Relaxed surfaces of PdGaIn (F-43m)

Miller indices refer to the conventional cell with roughly a = 6.2 Å. A slab's termination, or an adsorbate's site, needn't be the most stable one. Unless it was free, the lattice is the bulk crystal's, which may come from another functional.

A (111) slab (4 Ga, 4 In and 4 Pd atoms), relaxed in r2SCAN with the first 6 atoms held:
12
Lattice="4.3684 0 0 -2.1842 3.7832 0 0 0 26.8239" pbc="T T F"
Ga 0 2.522 10.737
Pd 2.184 1.261 11.629
In 0 0 12.52
Ga 2.184 1.261 14.304
Pd 0 0 15.195
In 0 2.522 16.087
Ga 0 0 7.42
Pd 0 2.522 8.026
In 2.184 1.261 8.965
Ga 0 0 17.877
Pd 0 2.522 18.748
In 2.184 1.261 19.689

A (110) slab (7 Ga, 7 In and 7 Pd atoms), relaxed in r2SCAN:
21
Lattice="4.3684 0 0 0 6.1779 0 0 0 27.4453" pbc="T T F"
In 0 3.007 6.991
Pd 2.184 4.629 7.252
Ga 0 6.031 7.337
Pd 0 1.597 9.299
Ga 2.184 3.127 9.332
In 2.184 0.037 9.408
Ga 0 0.03 11.537
In 0 3.099 11.52
Pd 2.184 4.649 11.572
In 2.184 0.045 13.723
Pd 0 1.575 13.723
Ga 2.184 3.108 13.723
Ga 0 0.03 15.909
In 0 3.099 15.925
Pd 2.184 4.649 15.874
In 2.184 0.037 18.037
Pd 0 1.597 18.146
Ga 2.184 3.127 18.113
Ga 0 6.031 20.108
Pd 2.184 4.629 20.194
In 0 3.007 20.455

A (331) slab (10 Ga, 10 In and 10 Pd atoms), relaxed in r2SCAN with the first 12 atoms held:
30
Lattice="4.3684 0 0 2.1842 9.5208 0 0 0 27.8045" pbc="T T F"
Ga 4.368 1.002 11.422
Pd 4.368 9.02 11.776
In 2.184 7.516 12.131
Ga 2.184 4.51 12.839
Pd 4.368 3.007 13.194
In 2.184 1.503 13.548
Ga 4.368 8.018 14.257
Pd 2.184 6.514 14.611
In 4.368 5.011 14.965
Ga 4.368 2.004 15.674
Pd 2.184 0.501 16.028
In 2.184 8.519 16.383
In 2.192 6.022 7.653
Pd 4.378 7.714 7.725
Ga 2.195 9.014 7.673
Ga 2.191 3.364 8.647
Pd 4.377 1.916 8.857
In 2.192 0.446 9.284
Ga 4.373 6.917 10.087
Pd 2.185 5.491 10.393
In 4.368 3.924 10.659
Ga 2.185 5.58 17.125
Pd 4.366 4.112 17.482
In 2.181 2.564 17.71
Ga 4.368 9.038 18.524
Pd 2.182 7.536 18.874
In 4.367 6.028 19.412
Ga 4.367 2.92 19.809
Pd 2.182 1.573 20.169
In 4.367 0.032 20.638

A (210) slab (20 Ga, 20 In and 20 Pd atoms), relaxed in r2SCAN with the first 20 atoms held:
60
Lattice="6.1779 0 0 0 13.8142 0 0 0 28.1542" pbc="T T F"
Pd 4.633 6.216 12.005
Pd 1.544 13.124 12.005
In 0 4.144 12.696
Ga 3.089 4.144 12.696
Ga 0 11.051 12.696
In 3.089 11.051 12.696
Pd 4.633 2.072 13.386
Pd 1.544 8.979 13.386
In 0 0 14.077
Ga 3.089 0 14.077
Ga 0 6.907 14.077
In 3.089 6.907 14.077
Pd 1.544 4.835 14.768
Pd 4.633 11.742 14.768
Ga 0 2.763 15.459
In 3.089 2.763 15.459
In 0 9.67 15.459
Ga 3.089 9.67 15.459
Pd 1.544 0.691 16.149
Pd 4.633 7.598 16.149
In 5.19 7.377 7.808
Ga 2.213 0.47 7.997
Pd 4.913 4.719 8.14
Pd 1.747 11.83 8.075
In 0.208 2.48 8.345
In 3.229 9.593 8.336
Ga 3.268 2.913 8.685
Ga 0.242 9.884 8.726
Pd 4.449 0.733 9.23
Pd 1.437 7.677 9.239
In 3.079 5.626 9.872
In 6.141 12.577 9.904
Ga 0.085 5.555 10.041
Ga 3.138 12.426 10.035
Pd 1.526 3.504 10.557
Pd 4.639 10.412 10.568
Ga 3.059 8.33 11.248
Ga 6.127 1.419 11.269
In 3.02 1.434 11.374
In 6.129 8.329 11.361
In 6.109 5.474 16.78
In 3.04 12.392 16.794
Ga 3.038 5.488 16.886
Ga 6.148 12.391 16.906
Pd 4.615 3.403 17.597
Pd 1.55 10.309 17.586
Ga 3.174 1.352 18.114
Ga 0.049 8.296 18.119
In 3.052 8.144 18.25
In 6.168 1.281 18.282
Pd 1.36 6.174 18.924
Pd 4.526 13.045 18.915
Ga 3.331 10.837 19.428
Ga 0.179 3.995 19.47
In 3.297 4.427 19.809
In 0.14 11.128 19.818
Pd 1.824 2.188 20.014
Pd 4.836 8.892 20.079
Ga 5.302 6.437 20.157
In 2.101 13.344 20.346
